Relaxed structures: Au3Nb on amorphous ZrO2

The learned potential PET-MAD made the oxide and the electrode by melting and quenching. DFT then relaxed the atoms toward forces of 0.1 eV/Å.

A periodic stack of oxide and electrode (Au53Nb17O84Zr42), relaxed in r2SCAN:
196
Lattice="10.5 0 0 0 10.5 0 0 0 27.14" pbc="T T T"
Zr 1.55 8.443 0.083
Zr 9.151 0.803 0.229
Zr 1.642 3.217 0.203
Zr 9.474 6.257 0.542
Zr 6.921 3.509 0.554
O 0.262 9.989 0.755
O 2.841 4.696 0.858
O 3.047 7.175 0.989
O 0.159 2.072 1.122
O 2.808 9.773 1.122
O 0.336 4.661 1.232
O 5.406 10.307 1.179
O 5.683 7.669 1.265
O 2.855 1.957 1.429
O 8.011 9.857 1.493
O 8.207 4.778 1.646
O 5.482 4.963 1.563
O 0.456 7.352 1.58
O 5.511 2.377 1.682
O 8.124 2.04 1.804
O 8.477 7.218 2.145
Zr 1.448 0.586 2.169
Zr 1.818 5.896 2.264
Zr 4.099 8.669 2.327
Zr 6.664 0.691 2.545
Zr 9.766 3.339 2.701
Zr 6.696 6.377 2.65
Zr 4.757 3.635 3.251
Zr 8.971 8.856 3.297
O 2.515 7.686 3.401
O 0.801 2.178 3.473
O 3.287 5.137 3.536
O 5.345 9.823 3.623
O 0.218 10.056 3.617
O 0.255 5.051 3.745
O 2.775 10.373 3.675
O 5.071 7.269 3.757
O 5.885 1.877 4.115
O 6.214 4.801 4.051
O 7.917 10.463 4.095
O 7.448 7.813 4.271
O 8.953 2.592 4.438
O 3.545 2.573 4.615
O 10.178 7.855 4.733
Zr 4.218 0.659 4.939
Zr 1.581 8.895 4.874
Zr 3.687 6.526 5.114
Zr 5.985 8.673 5.327
Zr 0.189 1.569 5.35
Zr 10.329 5.986 5.452
O 3.784 8.816 5.54
Zr 7.502 1.521 5.627
O 8.447 5.447 5.644
O 1.814 6.871 5.744
O 4.272 4.762 5.978
O 5.97 0.089 6.089
O 1.153 3.133 6.127
Zr 6.594 4.992 6.148
O 1.273 10.455 6.167
O 6.684 3.091 6.495
O 5.6 7 6.519
O 9.156 1.098 6.605
Zr 3.053 3.214 6.586
O 3.417 1.188 6.774
Nb 2.317 0.081 8.175
Au 0.699 5.599 8.231
Au 2.694 7.744 8.259
Au 8.6 6.524 8.371
Au 0.02 8.645 8.419
Au 5.155 10.173 8.628
Nb 5.626 7.276 8.673
Au 7.743 9.137 8.74
Au 10.079 0.873 8.806
Au 3.579 5.168 8.899
Au 6.513 4.737 8.982
Au 4.773 2.605 9.121
Au 9.266 3.826 9.234
Au 1.768 2.731 9.256
Nb 3.386 0.642 10.631
Au 1.607 5.162 10.826
Nb 3.159 8.377 10.838
Au 7.682 7.014 10.991
Au 0.286 7.697 10.968
Nb 5.664 8.955 10.999
Nb 0.806 10.426 11.029
Au 6.195 1.192 11.085
Au 5.05 6.029 11.327
Au 8.546 9.972 11.328
Au 9.626 2.176 11.427
Au 7.037 3.876 11.48
Au 3.591 3.381 11.552
Au 9.535 5.283 11.968
Au 2.387 1.455 13.191
Au 0.871 3.669 13.191
Nb 1.638 6.562 13.199
Nb 4.663 10.253 13.226
Au 7.012 8.632 13.447
Au 1.95 9.283 13.391
Au 5.386 2.629 13.528
Nb 4.292 7.607 13.472
Nb 9.718 8.118 13.472
Nb 10.185 0.388 13.646
Nb 7.202 5.979 13.649
Au 7.46 0.8 13.659
Au 3.878 4.949 13.791
Au 8.205 3.436 13.874
Nb 10.139 5.713 14.736
Au 2.171 3.499 15.641
Au 4.179 1.326 15.763
Au 5.511 6.814 15.824
Au 3.445 9.106 15.828
Au 1.416 0.63 15.855
Au 9.935 2.676 15.859
Nb 2.599 6.452 15.855
Au 8.252 7.593 15.922
Nb 0.594 8.32 15.942
Au 6.187 9.792 15.897
Nb 9.052 10.399 15.989
Nb 7.165 1.955 16.138
Au 5.001 4.018 16.086
Au 7.891 4.789 16.275
Au 0.605 5.247 17.328
Au 0.939 2.559 18.216
Au 3.654 2.949 18.347
Au 4.084 5.758 18.274
Au 6.963 6.497 18.35
Au 2.113 7.781 18.302
Au 4.91 8.629 18.27
Au 0.223 10.153 18.264
Au 5.7 0.949 18.375
Au 8.627 1.655 18.432
Au 9.789 7.489 18.375
Au 7.677 9.362 18.391
Au 6.509 3.611 18.453
O 1.446 0.653 20.421
O 2.069 7.763 20.643
O 9.494 6.906 20.728
O 0.937 4.64 20.923
O 4.185 10.422 20.87
O 6.219 7.301 20.969
Zr 0.997 2.417 21.148
O 9.47 2.807 21.149
O 3.963 5.353 21.098
O 7.561 4.55 21.192
O 6.455 1.075 21.399
Zr 2.362 9.595 21.365
Zr 9.479 5.078 21.535
Zr 5.733 9.145 21.506
Zr 5.813 5.533 21.71
Zr 2.218 6.004 21.684
Zr 7.597 2.54 22.034
O 2.82 2.648 22.059
O 7.723 9.159 22.214
Zr 4.554 1.492 22.256
Zr 9.54 8.185 22.29
O 0.454 9.632 22.259
O 5.599 3.343 22.366
O 4.106 8.235 22.524
O 0.73 6.982 22.939
O 9.959 4.285 23.337
O 2.759 10.437 23.258
O 0.763 1.935 23.425
O 8.739 6.543 23.353
O 5.524 10.261 23.356
O 8.531 1.287 23.451
O 2.136 5.016 23.555
O 5.929 5.701 23.703
O 7.545 3.43 24.046
O 4.288 2.185 24.149
Zr 7.603 10.079 24.072
Zr 2.425 3.083 24.17
Zr 0.711 10.417 24.163
O 9.458 9.19 24.253
Zr 0.343 5.764 24.523
Zr 3.989 9.022 24.454
Zr 5.59 3.74 24.574
Zr 9.429 2.808 24.739
O 6.572 8.361 24.923
Zr 7.477 6.431 24.975
O 1.932 9.246 25.358
O 0.819 3.797 25.515
O 3.805 4.434 25.497
O 10.218 1.02 25.621
O 4.06 7.356 25.667
O 9.091 5.331 25.755
O 2.608 1.925 26.034
O 4.796 10.11 25.981
O 7.66 0.023 26.131
O 6.317 5.082 26.219
O 0.588 6.879 26.227
O 5.714 2.478 26.313
O 8.493 2.71 26.555
O 7.975 7.432 26.771
Zr 4.297 5.809 26.903
Zr 6.566 9.013 26.974
Zr 4.307 1.244 27.107

A periodic stack of oxide and electrode (Au53Nb17O84Zr42), relaxed in r2SCAN:
196
Lattice="10.5 0 0 0 10.5 0 0 0 27.6272" pbc="T T T"
Zr 7.094 8.76 0.135
Zr 4.53 0.322 0.403
Zr 8.397 2.109 0.4
Zr 4.151 3.705 0.613
O 0.737 5.593 0.732
O 7.562 0.269 0.873
O 7.793 4.071 0.97
Zr 10.31 7.22 1.142
O 2.282 2.942 1.174
O 6.381 6.967 1.162
O 2.723 0.092 1.336
O 10.175 3.044 1.341
O 5.353 9.234 1.339
O 5.126 1.924 1.735
O 2.808 7.851 1.75
O 8.575 8.563 1.664
O 0.332 0.395 1.903
O 4.533 5.149 1.978
Zr 4.672 7.512 2.321
O 9.159 6.015 2.481
Zr 8.878 10.314 2.52
O 8.237 1.952 2.59
Zr 1.277 2.225 2.72
Zr 8.725 4.022 2.833
Zr 2.048 9.29 2.96
O 0.282 8.088 3.065
Zr 6.228 1.607 3.516
O 4.028 9.048 3.672
O 7.152 10.324 3.71
O 3.012 3.261 3.787
O 0.058 3.497 3.814
O 6.649 3.721 3.773
O 1.914 0.717 3.997
Zr 4.503 4.776 3.961
O 3.167 6.267 4.125
O 5.723 6.621 4.069
Zr 9.441 6.974 4.253
O 9.708 10.429 4.43
O 4.652 1.102 4.752
O 8.682 4.992 4.755
O 1.896 8.882 5.227
O 8.118 8.065 5.274
O 7.275 1.751 5.508
O 0.342 6.305 5.491
Zr 3.229 2.445 5.618
Zr 4.08 9.72 5.566
O 4.884 3.689 5.705
Zr 7.968 10.327 5.711
Zr 0.779 0.162 5.83
Zr 0.159 4.133 5.766
O 1.071 2.251 5.923
Zr 7.233 3.831 5.879
Zr 2.366 6.682 5.862
Zr 6.213 7.34 5.856
O 2.223 4.644 6.148
O 6.062 9.455 6.167
O 4.185 7.661 6.278
O 2.885 0.529 6.572
O 6.644 5.614 6.689
O 9.045 3.562 6.785
O 9.589 10.421 6.899
Au 1.409 7.776 8.531
Au 1.576 2.649 8.552
Au 2.162 10.419 8.73
Au 9.453 1.851 8.914
Au 3.638 4.674 9.044
Au 8.83 4.567 9.072
Au 0.952 5.176 9.124
Au 6.246 5.345 9.079
Au 4.253 7.436 9.289
Au 7.233 10.348 9.272
Au 6.742 2.607 9.502
Au 7.74 7.662 9.653
Au 9.972 9.65 9.763
Au 3.839 2.115 10.072
Au 4.571 9.977 10.158
Nb 0.933 1.419 10.947
Au 10.22 7.001 10.87
Nb 1.994 9.028 11.06
Au 2.721 6.19 11.348
Au 8.673 1.152 11.503
Nb 7.853 5.151 11.526
Nb 5.156 4.251 11.551
Nb 5.725 6.737 11.616
Au 10.477 4.099 11.652
Au 6.624 9.427 11.948
Au 5.852 1.574 11.967
Nb 2.98 0.629 12.434
Au 2.561 3.474 12.375
Nb 10.383 9.659 12.681
Au 8.353 7.463 12.869
Au 4.02 8.498 12.981
Au 7.825 2.912 13.445
Au 1.02 6.985 13.375
Nb 0.215 1.819 13.55
Nb 3.947 5.773 13.789
Nb 8.181 0.006 14.096
Au 9.398 5.091 14.057
Au 4.802 3.084 14.185
Nb 6.573 5.373 14.233
Au 5.201 0.283 14.337
Nb 6.317 8.077 14.505
Nb 1.885 9.421 14.499
Au 1.464 4.452 14.808
Au 2.548 1.551 15.072
Nb 9.64 8.165 15.143
Nb 10.418 0.184 15.805
Au 2.033 7 15.956
Au 8.235 2.043 16.128
Au 4.789 6.473 16.322
Au 4.355 9.252 16.395
Au 3.56 3.805 16.613
Nb 7.181 9.776 16.56
Nb 5.611 1.565 16.694
Au 6.386 4.163 16.747
Au 7.673 6.915 16.655
Au 0.666 2.768 16.843
Au 9.155 4.575 16.887
Au 1.858 9.278 17.488
Au 9.628 8.851 17.86
Au 2.836 1.399 18.006
Au 1.115 5.291 18.061
Au 0.153 0.813 18.695
Au 7.864 0.928 18.734
Au 3.729 5.429 18.808
Au 4.549 7.989 18.822
Au 5.079 0.182 18.994
Au 6.453 5.851 19.047
Au 9.201 6.233 19.04
Au 5.218 2.922 19.079
Au 7.231 8.614 19.145
O 1.449 3.873 20.817
O 2.574 6.916 20.763
O 4.218 9.875 21.123
O 5.564 3.993 21.164
O 10.01 6.837 21.171
O 8.784 2.636 21.25
O 7.98 9.068 21.429
Zr 1.13 5.725 21.461
Zr 8.271 0.489 21.621
O 10.455 0.551 21.596
Zr 0.218 2.707 21.837
Zr 3.86 7.983 21.794
O 6.486 1.399 21.931
Zr 7.269 3.751 22.154
O 3.49 2.408 22.27
Zr 4.621 0.786 22.474
Zr 8.72 7.518 22.541
Zr 4.069 4.315 22.564
O 4.947 6.485 22.569
O 10.294 4.452 22.767
O 7.751 5.646 22.751
O 2.355 8.632 23.022
O 2.394 5.507 23.1
Zr 0.907 10.226 23.208
O 10.082 8.764 23.44
O 8.286 0.385 23.747
O 0.402 1.869 23.747
O 5.788 4.22 23.685
O 4.918 9.393 23.682
O 7.118 8.12 23.81
O 2.798 0.394 23.885
O 8.124 3.033 23.994
O 5.321 1.412 24.421
Zr 6.174 6.463 24.364
O 9.407 6.695 24.466
O 3.536 3.789 24.617
Zr 9.353 4.696 24.608
Zr 6.683 9.959 24.762
Zr 3.278 8.861 24.928
O 4.172 6.993 25.046
Zr 9.425 1.436 25.178
Zr 3.126 1.904 25.204
Zr 2.529 5.686 25.208
O 0.411 10.232 25.263
Zr 6.186 3.089 25.388
O 1.665 7.613 25.406
O 0.705 4.923 25.519
O 7.437 5.033 25.455
Zr 10.035 8.252 25.6
O 8.281 9.332 26.005
O 7.442 1.738 26.189
O 9.529 3.301 26.286
O 6.447 7.279 26.266
O 1.57 2.025 26.418
O 3.05 10.259 26.449
O 5.699 9.91 26.51
O 4.467 2.097 26.782
O 5.634 4.349 26.967
O 2.87 4.673 26.988
O 9.79 0.934 27.161
O 8.951 6.914 27.222
Zr 0.859 3.882 27.388
Zr 7.199 5.708 27.447
Zr 1.156 0.148 27.46
O 0.438 8.756 27.517

A periodic stack of oxide and electrode (Au53Nb17O84Zr42), relaxed in r2SCAN:
196
Lattice="10.5 0 0 0 10.5 0 0 0 27.2276" pbc="T T T"
Zr 8.474 9.675 0.027
O 4.184 3.442 0.065
O 9.125 4.717 0.062
Zr 6.841 6.475 0.052
Zr 1.976 5.809 0.15
Zr 3.987 8.773 0.195
Zr 8.12 2.842 0.291
O 0.839 1.144 0.439
O 6.252 1.988 0.822
Zr 2.293 2.56 0.757
O 5.098 7.01 0.773
O 8.727 0.993 0.925
O 6.837 4.591 1.1
O 2.656 7.442 1.298
O 6.938 9.333 1.345
O 8.328 6.951 1.433
O 2.213 4.406 1.628
O 0.428 6.331 1.607
O 3.788 1.535 1.849
Zr 5.2 3.723 1.833
O 9.701 9.319 1.793
Zr 5.717 0.414 2.172
Zr 9.293 5.243 2.164
Zr 10.268 0.929 2.255
O 9.111 3.064 2.278
O 4.355 9.27 2.269
Zr 0.938 8.089 2.52
O 1.384 2.24 2.757
Zr 7.965 8.447 2.92
O 1.383 10.102 2.853
O 4.219 5.16 2.959
Zr 4.369 7.23 2.955
O 5.897 2.488 3.229
O 6.419 7.117 3.166
O 7.328 10.463 3.447
Zr 2.808 0.899 3.576
Zr 2.161 4.3 3.778
O 0.104 4.553 3.762
O 9.886 7.649 3.84
O 8.014 4.99 3.895
O 2.365 7.509 3.895
O 4.665 0.379 4.349
O 9.746 1.151 4.3
O 3.392 2.81 4.306
Zr 9.075 3.245 4.491
O 4.735 7.159 5.012
O 7.701 8.447 4.98
Zr 6.72 6.261 5.073
Zr 5.353 2.854 5.212
Zr 7.71 0.107 5.407
O 7.431 2.175 5.41
O 2.119 0.602 5.542
O 2.519 5.152 5.49
O 5.785 4.664 5.735
Zr 2.789 7.08 5.863
Zr 9.541 7.777 5.886
O 10.325 2.906 6.055
Zr 0.328 1.035 6.196
O 8.313 6.323 6.339
O 9.523 9.924 6.26
Zr 4.316 10.455 6.325
O 0.86 7.378 6.483
O 6.254 10.116 6.598
O 4.542 1.907 6.745
O 3.322 8.814 6.81
Au 1.299 3.664 8.879
Au 8.979 4.305 8.853
Au 0.603 6.39 8.851
Au 1.899 0.924 8.99
Au 6.201 5.109 9.017
Au 3.442 5.881 8.967
Au 6.883 2.347 9.126
Au 4.124 3.099 9.08
Au 8.275 7.098 9.122
Au 5.469 7.872 9.112
Au 2.515 8.652 9.087
Au 10.183 9.183 9.12
Au 7.491 9.955 9.085
Au 4.707 0.246 9.241
Au 9.606 1.505 9.176
Nb 10.487 4.782 11.139
Nb 0.8 2.139 11.501
Au 2.76 4.304 11.472
Au 1.926 7.004 11.455
Au 4.164 9.098 11.544
Au 1.268 9.752 11.491
Au 6.338 0.546 11.596
Au 3.599 1.532 11.567
Au 4.914 6.261 11.566
Nb 9.058 10.335 11.582
Au 5.698 3.393 11.711
Au 7.748 5.389 11.69
Au 6.943 8.27 11.745
Au 8.49 2.584 11.773
Au 9.661 7.432 11.855
Au 10.165 3.736 13.662
Nb 2.853 10.452 13.689
Nb 10.293 0.631 13.761
Nb 3.784 7.596 13.803
Nb 2.249 2.732 13.854
Nb 1.745 5.592 13.921
Au 4.416 4.692 13.989
Nb 0.938 8.18 13.955
Au 8.541 8.898 13.996
Nb 7.132 1.052 14.077
Au 7.102 3.776 14.145
Au 6.541 6.618 14.122
Au 9.47 6.297 14.831
Au 5.586 9.352 15.085
Au 4.516 1.528 15.167
Au 9.147 2.32 15.753
Nb 1.305 1.126 15.87
Au 2.761 9.174 16.065
Au 4.544 6.508 16.24
Nb 3.127 3.853 16.282
Nb 0.572 4.323 16.297
Nb 8.151 10.37 16.274
Nb 7.512 7.669 16.407
Nb 1.676 6.7 16.481
Nb 10.254 8.858 16.461
Au 7.572 4.832 16.579
Au 6.612 2.119 16.99
Au 9.565 6.223 17.866
Au 5.857 9.911 18.022
Au 4.188 1.679 18.215
Au 5.273 4.329 18.163
Au 9.982 0.712 18.258
Au 1.619 2.593 18.356
Au 9.382 3.48 18.392
Au 3.694 8.085 18.52
Au 6.275 6.911 18.573
Au 2.174 10.369 18.567
Au 2.459 5.26 18.686
Au 8.444 8.827 18.749
Au 0.836 7.982 18.931
Zr 6.516 1.631 20.148
O 7.797 3.175 20.286
O 8.108 0.482 20.368
O 5.42 6.769 20.691
O 2.847 5.17 20.983
O 5.115 2.899 21.138
O 1.259 7.455 21.106
Zr 4.79 4.944 21.234
O 7.749 8.43 21.308
O 5.569 0.227 21.415
O 0.396 3.532 21.489
Zr 5.654 8.626 21.475
O 0.498 10.424 21.49
O 9.561 5.678 21.708
Zr 8.812 3.698 21.905
Zr 9.01 10.109 21.92
Zr 1.125 5.586 21.998
O 2.877 0.476 22.207
O 7.063 5.129 22.331
Zr 1.9 9.017 22.252
Zr 1.15 1.784 22.354
O 3.889 8.386 22.497
O 9.431 1.67 22.664
Zr 8.23 6.906 22.691
Zr 4.515 1.6 22.75
O 2.859 2.946 22.777
O 9.792 8.347 22.915
O 6.782 2.398 23.059
O 4.608 5.335 23.214
O 6.315 7.904 23.341
O 1.858 7.142 23.578
O 7.835 10.251 23.569
O 1.012 4.652 23.914
O 8.603 3.9 23.994
Zr 6.334 4.259 24.143
O 1.332 9.604 24.105
Zr 3.878 6.963 24.175
O 5.102 0.493 24.439
Zr 8.163 1.702 24.411
O 1.126 1.885 24.35
O 4.613 3.052 24.524
O 9.167 6.442 24.47
Zr 2.583 3.536 24.778
Zr 0.161 7.911 24.766
Zr 6.346 9.393 24.846
Zr 9.999 4.61 25.41
O 6.448 5.672 25.49
O 4.654 8.257 25.48
O 3.164 5.674 25.607
O 6.855 2.905 25.729
Zr 1.294 0.331 25.789
O 7.401 0.384 25.942
O 9.403 2.492 25.921
O 10.069 9.486 25.963
O 2.93 1.676 26.088
O 0.537 6.454 26.141
O 7.419 8.222 26.175
Zr 5.111 1.775 26.252
O 1.335 3.888 26.477
O 2.281 9.312 26.611
O 5.001 10.459 27.193

A periodic stack of oxide and electrode (Au53Nb17O84Zr42), relaxed in r2SCAN:
196
Lattice="10.5 0 0 0 10.5 0 0 0 27.2615" pbc="T T T"
O 4.263 2.558 0.071
Zr 6.828 5.695 0.288
Zr 3.447 7.437 0.401
Zr 8.61 9.027 0.384
O 4.635 9.115 0.503
O 2.341 0.393 0.585
Zr 9.733 4.028 0.649
O 8.22 2.325 0.866
O 0.999 2.707 0.994
O 0.78 5.258 0.966
O 1.66 8.216 1.042
O 7.183 7.724 1.082
O 10.236 0.005 1.19
Zr 6.093 2.335 1.181
O 5.057 6.402 1.195
O 9.671 7.853 1.607
O 6.146 4.3 1.765
O 8.382 5.32 1.791
O 4.974 0.86 1.865
O 7.679 10.141 1.858
O 3.083 4.012 1.988
Zr 1.626 9.863 2.217
Zr 5.719 9.491 2.259
Zr 0.821 6.687 2.369
Zr 9.099 1.181 2.584
O 2.97 6.835 2.606
O 9.652 3.219 2.789
Zr 4.436 5.25 2.807
Zr 8.117 7.255 3.007
O 7.166 2.053 3.124
Zr 1.471 3.082 3.127
O 3.463 9.617 3.201
O 0.739 0.958 3.359
Zr 7.65 4.054 3.413
O 6.069 7.95 3.531
O 9.903 6.545 3.773
O 1.105 8.5 3.798
O 1.375 4.942 3.869
O 5.461 3.925 4.018
O 3.066 2.324 4.096
O 5.937 10.485 4.188
O 7.415 5.809 4.348
O 8.968 0.858 4.562
Zr 3.102 7.711 4.626
O 8.419 8.501 4.575
Zr 3.904 0.602 4.736
O 4.046 5.912 4.756
Zr 7.051 1.45 5.24
O 0.517 2.89 5.339
O 7.83 3.422 5.398
Zr 10.235 7.87 5.437
Zr 0.411 0.845 5.476
Zr 6.459 8.72 5.521
O 4.383 8.859 5.649
O 2.267 0.215 5.731
Zr 4.431 3.906 5.768
O 1.63 6.957 5.841
O 5.083 1.884 5.9
Zr 0.93 4.821 5.871
O 9.668 5.998 6.303
Zr 7.64 5.377 6.432
O 10.31 9.627 6.369
O 7.162 10.368 6.467
O 2.639 4.221 6.611
O 6.976 7.218 6.703
O 5.784 4.647 6.934
Au 2.193 6.631 8.451
Au 7.261 0.114 8.689
Au 4.467 0.184 8.74
Au 8.747 2.539 8.807
Au 10.441 4.821 8.91
Au 10.056 10.475 8.858
Au 4.604 7.911 9.082
Au 5.003 5.045 9.153
Au 2.098 9.346 9.179
Au 7.778 5.076 9.27
Au 7.446 7.882 9.372
Au 2.506 3.961 9.49
Au 10.27 7.708 9.514
Au 5.878 2.277 10.05
Au 0.555 2.264 10.388
Au 3.33 1.325 11.036
Nb 3.019 6.306 11.031
Nb 5.933 10.076 11.051
Nb 8.427 0.743 11.153
Nb 0.765 10.269 11.454
Au 7.819 3.484 11.563
Au 0.411 5.666 11.597
Au 5.671 7.198 11.612
Nb 4.554 4.114 11.742
Nb 8.752 8.861 11.684
Au 8.209 6.185 11.841
Au 3.411 9.023 11.819
Nb 2.017 3.581 12.386
Au 1.192 7.948 12.996
Au 10.104 2.133 13.076
Nb 4.947 1.731 13.299
Nb 3.808 6.528 13.533
Au 2.083 0.95 13.605
Au 7.103 10.265 13.567
Nb 6.395 5.036 13.734
Au 9.31 4.621 13.956
Au 10 10.072 14.025
Au 7.481 2.479 14.065
Au 9.132 7.436 14.199
Au 6.164 7.78 14.402
Au 4.219 9.761 14.398
Au 3.808 3.921 14.49
Au 1.474 5.487 14.511
Au 2.563 7.852 15.666
Au 1.064 3.005 15.773
Au 3.504 1.58 15.861
Au 6.208 1.006 16.032
Nb 4.582 5.984 16.09
Au 7.939 9.191 16.121
Nb 6.173 3.816 16.414
Au 10.056 5.705 16.436
Au 7.343 6.282 16.447
Nb 8.798 3.193 16.49
Au 0.073 8.508 16.526
Au 9.943 0.749 16.614
Au 5.019 8.765 16.957
Au 3.287 3.565 17.787
Au 2.332 9.144 18.118
Au 2.708 6.285 18.181
Au 4.224 0.732 18.413
Nb 0.435 3.855 18.416
Au 6.961 10.369 18.459
Au 1.479 1.262 18.65
Nb 8.318 4.8 18.672
Au 5.457 5.161 18.683
Au 7.87 7.762 18.781
Au 6.489 2.523 18.947
Au 10.476 6.78 18.994
Nb 9.871 9.719 18.99
Nb 9.112 1.843 19.298
O 1.253 4.068 20.276
O 0.495 9.421 20.584
O 8.763 0.096 20.747
O 8.265 4.937 20.738
O 2.683 7.31 20.692
O 5.217 9.082 20.731
Zr 3.254 4.143 20.839
O 4.695 5.622 20.933
Zr 4.357 0.446 21.187
O 3.927 2.397 21.283
O 9.355 2.448 21.267
Zr 7.199 9.219 21.252
Zr 10.121 4.505 21.392
Zr 6.582 5.361 21.716
Zr 1.052 7.755 21.663
Zr 0.087 0.545 21.874
O 6.514 7.36 21.937
Zr 4.297 7.628 21.909
O 6.307 0.551 21.992
O 3.144 9.787 22.221
O 10.374 6.264 22.366
Zr 7.667 1.936 22.465
O 6.303 3.567 22.49
O 1.441 1.75 22.644
O 2.545 4.561 22.676
O 0.594 9.341 23.04
O 8.08 8.823 23.099
O 2.533 7.398 23.225
O 9.151 0.774 23.408
O 10.182 3.853 23.4
O 5.019 5.956 23.46
O 7.691 5.635 23.713
O 4.994 8.543 23.736
Zr 1.608 3.247 23.928
Zr 6.629 7.558 24.212
Zr 2.605 9.336 24.263
O 7.182 2.461 24.367
Zr 9.506 9.343 24.504
Zr 5.954 4.274 24.634
Zr 9.768 5.64 24.607
Zr 3.153 5.968 24.657
O 3.984 4.009 24.913
O 10.221 7.51 24.868
O 1.295 5.074 25.034
O 3.763 0.207 25.07
O 0.989 10.11 25.38
O 3.087 7.86 25.666
O 7.868 8.46 25.721
O 1.93 2.368 25.768
O 6.036 6.181 25.756
Zr 7.974 1.86 26.059
O 9.112 0.129 26.19
O 9.845 2.712 26.216
O 8.902 5.313 26.447
O 6.678 3.723 26.536
Zr 0.617 1.039 26.74
O 6.307 0.94 26.821
O 3.212 5.612 26.775
Zr 4.216 0.512 26.928
Zr 2.66 3.734 27.206
